Relaxed structures: R-3 ZnGeO3(0001) on R3m MoS2(0001)

3 cells of ZnGeO3(0001) on 7 of MoS2(0001), with [01-10] along [41-50]; the film is strained by −2.2% and −2.2% in the plane and +1.8% along its normal. The learned potential PET-MAD placed the film on the substrate, for up to three pairs of terminations. DFT then relaxed up to 6 Å on each side of the interface, with the rest of the substrate held and the rest of the film rigid, and the same atoms of each slab alone.

The interface (24 Ge, 28 Mo, 72 O, 56 S and 24 Zn atoms), relaxed in r2SCAN+rVV10:
204
Lattice="-1.5888 8.2555 0 -6.3551 -5.5037 0 0 0 56" pbc="T T F"
S -6.357 -1.825 7.433
S -3.18 -1.825 7.433
S -4.768 0.927 7.433
S -1.591 0.926 7.433
S -6.357 3.678 7.433
S -3.18 3.678 7.433
S -1.591 6.43 7.433
Mo -4.769 -2.743 8.987
Mo -6.358 0.008 8.987
Mo -3.18 0.008 8.987
Mo -0.003 0.009 8.987
Mo -4.769 2.76 8.987
Mo -1.591 2.76 8.987
Mo -3.18 5.512 8.987
S -6.357 -1.824 10.541
S -3.18 -1.824 10.541
S -4.768 0.928 10.541
S -1.591 0.928 10.541
S -6.357 3.679 10.541
S -3.179 3.679 10.541
S -1.591 6.431 10.541
S -4.766 -2.752 13.576
S -6.355 0 13.576
S -3.178 0 13.576
S 0 0 13.576
S -4.766 2.752 13.576
S -1.589 2.752 13.576
S -3.178 5.504 13.576
Mo -6.355 -3.669 15.13
Mo -4.766 -0.917 15.13
Mo -1.589 -0.917 15.13
Mo -6.355 1.835 15.13
Mo -3.178 1.835 15.13
Mo -4.766 4.586 15.13
Mo -1.589 4.586 15.13
S -4.766 -2.752 16.685
S -6.355 0 16.685
S -3.178 0 16.685
S 0 0 16.685
S -4.766 2.752 16.685
S -1.589 2.752 16.685
S -3.178 5.504 16.685
S -6.355 -3.669 19.778
S -4.766 -0.917 19.778
S -1.589 -0.917 19.778
S -6.355 1.835 19.778
S -3.178 1.835 19.778
S -4.766 4.586 19.778
S -1.589 4.586 19.778
Mo -6.355 -1.835 21.333
Mo -3.178 -1.835 21.333
Mo -4.766 0.917 21.333
Mo -1.589 0.917 21.333
Mo -6.355 3.669 21.333
Mo -3.178 3.669 21.333
Mo -1.589 6.421 21.333
S -6.355 -3.669 22.888
S -4.766 -0.917 22.888
S -1.589 -0.917 22.888
S -6.355 1.835 22.888
S -3.178 1.835 22.888
S -4.766 4.586 22.888
S -1.589 4.586 22.888
S -6.351 -1.827 25.951
S -3.171 -1.826 25.977
S -4.753 0.923 25.96
S -1.589 0.924 25.972
S -6.356 3.673 25.957
S -3.177 3.686 25.958
S -1.587 6.43 25.969
Mo -6.347 -5.493 27.522
Mo -4.773 -2.752 27.512
Mo -6.344 0.003 27.508
Mo -3.178 0.011 27.531
Mo -4.764 2.76 27.511
Mo -1.585 2.771 27.508
Mo -3.17 5.506 27.524
S -6.351 -1.823 29.07
S -3.183 -1.845 29.073
S -4.765 0.928 29.068
S -1.584 0.947 29.074
S -6.354 3.672 29.07
S -3.178 3.68 29.066
S -1.567 6.428 29.075
Zn -3.535 -2.605 31.553
Zn -6.741 1.036 31.591
Zn -1.943 1.933 31.583
O -6.523 -3.178 32.02
O -4.76 -1.266 32.028
O -2.543 0.217 32.031
O -0.941 4.809 32.023
O -3.341 5.986 32.032
O -1.576 7.917 32.023
O -4.966 1.416 32.057
O -3.149 3.285 32.061
O -5.681 3.927 32.054
Ge -5.656 -4.458 33.015
Ge -4.082 0.122 33.024
Ge -2.481 4.703 33.022
Ge -6.192 -1.713 33.161
Ge -1.427 -0.796 33.164
Ge -4.6 2.876 33.184
O -5.286 -3.005 34.173
O -3.002 -0.939 34.173
O -5.529 -0.281 34.175
O -0.763 0.643 34.163
O -3.696 1.572 34.187
O -6.183 2.741 34.18
O -1.406 3.652 34.175
O -3.926 4.31 34.188
O -2.097 6.17 34.166
Zn -3.546 -2.63 35.028
Zn -6.719 1.04 35.032
Zn -1.952 1.958 35.03
Zn -5.661 -4.463 35.882
Zn -4.071 0.123 35.885
Zn -2.484 4.71 35.885
O -4.599 -1.583 36.719
O -7.097 -0.395 36.721
O -2.331 0.522 36.721
O -5.286 1.433 36.72
O -7.777 2.086 36.719
O -0.519 2.35 36.72
O -3.01 3.003 36.719
O -5.508 4.191 36.721
O -3.697 6.019 36.72
Ge -6.19 -1.71 37.65
Ge -1.424 -0.793 37.65
Ge -4.602 2.876 37.65
Ge -3.542 -2.628 37.932
Ge -6.72 1.041 37.932
Ge -1.953 1.959 37.932
O -5.134 -2.754 38.863
O -2.857 -1.186 38.861
O -5.814 -0.273 38.862
O -1.048 0.644 38.862
O -3.545 1.833 38.863
O -6.035 2.483 38.861
O -1.269 3.4 38.861
O -4.225 4.313 38.862
O -1.956 6.419 38.863
Zn -5.661 -4.462 39.702
Zn -4.072 0.124 39.702
Zn -2.483 4.711 39.702
Zn -6.19 -1.711 40.558
Zn -1.423 -0.794 40.558
Zn -4.601 2.875 40.558
O -6.718 -3.418 41.397
O -4.449 -1.312 41.398
O -2.638 0.515 41.398
O -5.129 1.169 41.397
O -7.627 2.357 41.398
O -2.861 3.274 41.398
O -5.815 4.185 41.398
O -1.049 5.102 41.398
O -3.54 5.755 41.397
Ge -3.542 -2.628 42.328
Ge -6.72 1.042 42.328
Ge -1.954 1.959 42.328
Ge -5.661 -4.462 42.609
Ge -4.072 0.124 42.609
Ge -2.483 4.71 42.609
O -4.976 -3.021 43.539
O -3.166 -1.191 43.54
O -5.664 -0.002 43.541
O -0.897 0.915 43.541
O -3.387 1.566 43.539
O -6.343 2.479 43.54
O -1.577 3.396 43.54
O -4.075 4.585 43.541
O -1.798 6.152 43.539
Zn -6.19 -1.71 44.391
Zn -1.423 -0.793 44.391
Zn -4.601 2.877 44.391
Zn -3.54 -2.627 45.212
Zn -6.717 1.042 45.212
Zn -1.951 1.96 45.212
O -6.576 -3.166 46.091
O -4.731 -1.318 46.092
O -7.257 -0.644 46.09
O -2.491 0.273 46.09
O -4.988 1.421 46.091
O -3.143 3.269 46.092
O -5.668 3.943 46.09
O -3.399 6.007 46.091
O -1.554 7.855 46.092
Ge -5.658 -4.461 47.098
Ge -4.069 0.126 47.098
Ge -2.481 4.712 47.098
Ge -6.189 -1.709 47.251
Ge -1.422 -0.792 47.251
Ge -4.6 2.878 47.251
O -5.33 -2.997 48.236
O -2.967 -0.89 48.235
O -5.503 -0.321 48.233
O -0.736 0.597 48.233
O -3.742 1.589 48.236
O -6.144 2.779 48.235
O -1.378 3.697 48.235
O -3.914 4.266 48.233
O -2.153 6.176 48.236
Zn -3.54 -2.624 48.569
Zn -6.718 1.045 48.569
Zn -1.951 1.962 48.569

The strained slab of R-3 ZnGeO3(0001) alone (24 Ge, 72 O and 24 Zn atoms), relaxed in r2SCAN+rVV10:
120
Lattice="-1.5888 8.2555 0 -6.3551 -5.5037 0 0 0 30.24" pbc="T T F"
Zn -3.539 -2.623 6.681
Zn -6.717 1.046 6.681
Zn -1.95 1.964 6.681
O -6.517 -3.17 7.014
O -4.756 -1.26 7.015
O -2.525 0.228 7.015
O -4.928 1.416 7.014
O -3.168 3.327 7.014
O -5.703 3.897 7.015
O -0.937 4.814 7.016
O -3.339 6.002 7.015
O -1.579 7.913 7.014
Ge -5.659 -4.459 7.998
Ge -4.07 0.128 7.998
Ge -2.481 4.714 7.999
Ge -6.188 -1.707 8.152
Ge -1.421 -0.79 8.152
Ge -4.599 2.88 8.152
O -5.271 -3.001 9.158
O -3.002 -0.938 9.158
O -5.526 -0.264 9.159
O -0.76 0.653 9.159
O -3.682 1.586 9.159
O -6.18 2.731 9.158
O -1.413 3.648 9.158
O -3.937 4.322 9.159
O -2.093 6.172 9.158
Zn -3.541 -2.625 10.038
Zn -6.718 1.044 10.038
Zn -1.951 1.962 10.038
Zn -5.66 -4.459 10.857
Zn -4.071 0.128 10.857
Zn -2.482 4.714 10.857
O -4.599 -1.579 11.71
O -7.097 -0.391 11.711
O -2.33 0.527 11.711
O -5.285 1.437 11.71
O -7.776 2.09 11.71
O -0.519 2.354 11.71
O -3.01 3.008 11.71
O -5.508 4.196 11.711
O -3.696 6.023 11.71
Ge -6.19 -1.706 12.641
Ge -1.423 -0.789 12.641
Ge -4.601 2.881 12.641
Ge -3.542 -2.623 12.922
Ge -6.719 1.046 12.922
Ge -1.953 1.963 12.922
O -5.133 -2.749 13.853
O -2.857 -1.182 13.852
O -5.813 -0.269 13.853
O -1.047 0.648 13.853
O -3.545 1.837 13.853
O -6.035 2.487 13.852
O -1.268 3.405 13.852
O -4.225 4.318 13.853
O -1.956 6.423 13.853
Zn -5.66 -4.458 14.692
Zn -4.071 0.129 14.692
Zn -2.483 4.715 14.692
Zn -6.189 -1.707 15.548
Zn -1.423 -0.789 15.548
Zn -4.601 2.88 15.548
O -6.717 -3.413 16.388
O -4.449 -1.308 16.389
O -2.637 0.52 16.388
O -5.128 1.173 16.388
O -7.626 2.361 16.389
O -2.86 3.278 16.389
O -5.815 4.189 16.388
O -1.049 5.106 16.388
O -3.54 5.759 16.388
Ge -3.542 -2.623 17.318
Ge -6.719 1.046 17.318
Ge -1.953 1.963 17.318
Ge -5.66 -4.458 17.6
Ge -4.071 0.128 17.6
Ge -2.482 4.715 17.6
O -4.975 -3.016 18.53
O -3.165 -1.186 18.53
O -5.663 0.002 18.531
O -0.897 0.92 18.531
O -3.387 1.57 18.53
O -6.343 2.483 18.53
O -1.577 3.4 18.53
O -4.074 4.589 18.531
O -1.798 6.156 18.53
Zn -6.189 -1.705 19.381
Zn -1.423 -0.788 19.381
Zn -4.601 2.881 19.381
Zn -3.539 -2.622 20.202
Zn -6.717 1.047 20.202
Zn -1.95 1.964 20.202
O -6.576 -3.161 21.081
O -4.731 -1.313 21.082
O -7.257 -0.639 21.081
O -2.49 0.278 21.081
O -4.987 1.425 21.081
O -3.142 3.273 21.082
O -5.668 3.947 21.081
O -3.398 6.012 21.081
O -1.553 7.86 21.082
Ge -5.658 -4.456 22.088
Ge -4.069 0.13 22.088
Ge -2.48 4.716 22.088
Ge -6.188 -1.704 22.242
Ge -1.422 -0.787 22.242
Ge -4.599 2.882 22.242
O -5.33 -2.993 23.226
O -2.966 -0.885 23.226
O -5.502 -0.316 23.224
O -0.736 0.601 23.224
O -3.741 1.594 23.226
O -6.144 2.784 23.226
O -1.377 3.701 23.226
O -3.914 4.27 23.224
O -2.152 6.18 23.226
Zn -3.54 -2.62 23.559
Zn -6.717 1.049 23.559
Zn -1.951 1.966 23.559
